Relaxed point defects in NaErSe2 (R-3m)

Each is one defect in a periodic cell, named by the atoms that it adds and removes. Nearby atoms may have rearranged, and its site needn't be the most stable one. Unless it was free, the lattice is the bulk crystal's, which may come from another functional.

One interstitial H atom (Er12HNa12Se24, charge +1), loosely relaxed in r2SCAN:
49
Lattice="-8.1717 2.359 -6.917 -2.0429 -8.2564 -6.917 -10.2146 1.1795 6.917" pbc="T T T"
Er -10.182 -3.421 -10.483
Se -6.182 -5.913 -8.828
Se -12.223 -2.395 -8.809
Se -8.188 -2.363 -8.799
Se -10.305 -5.905 -8.714
Na -16.308 -4.688 -6.97
Na -8.129 -4.655 -6.87
Na -10.222 -1.189 -6.936
Na -12.346 -4.69 -6.811
Se -8.18 -7.072 -5.067
Se -18.392 -3.512 -5.08
Se -10.223 -3.529 -5.059
Se -12.303 -0.015 -5.091
Se -8.175 0.023 -5.079
Se -4.056 -7.077 -5.035
Se -14.325 -3.535 -5.038
Se -6.11 -3.518 -5.037
Er -6.006 1.155 -3.686
Er -10.298 1.124 -3.561
Er -10.204 -5.883 -3.466
Er -6.126 -5.897 -3.479
Er -12.272 -2.366 -3.468
Er -8.179 -2.346 -3.488
Er -14.314 1.187 -3.46
Er -14.281 -5.887 -3.439
Er -16.341 -2.353 -3.447
Er -4.086 -2.355 -3.435
Se -12.255 -4.706 -1.874
Se -8.154 -4.694 -1.892
Se -14.299 -1.176 -1.879
Se -10.213 -1.164 -1.906
Se -2.055 -1.172 -1.862
Se -6.164 -1.074 -1.908
Se -16.331 2.375 -1.869
Se -12.228 2.358 -1.904
H -7.27 1.227 -1.582
Na -12.226 0.01 -0.054
Na -12.268 -7.063 -0.028
Na -14.311 -3.531 -0.019
Na -10.205 -3.52 -0.037
Na -6.153 -3.54 -0.012
Na -16.34 -0.016 -0.037
Na -4.095 0.024 -0.015
Na -8.271 -0.132 0.135
Se -14.237 1.147 1.81
Se -8.188 -2.371 1.892
Se -12.257 -2.306 1.85
Se -10.224 1.187 1.885
Er -10.205 -1.153 3.486
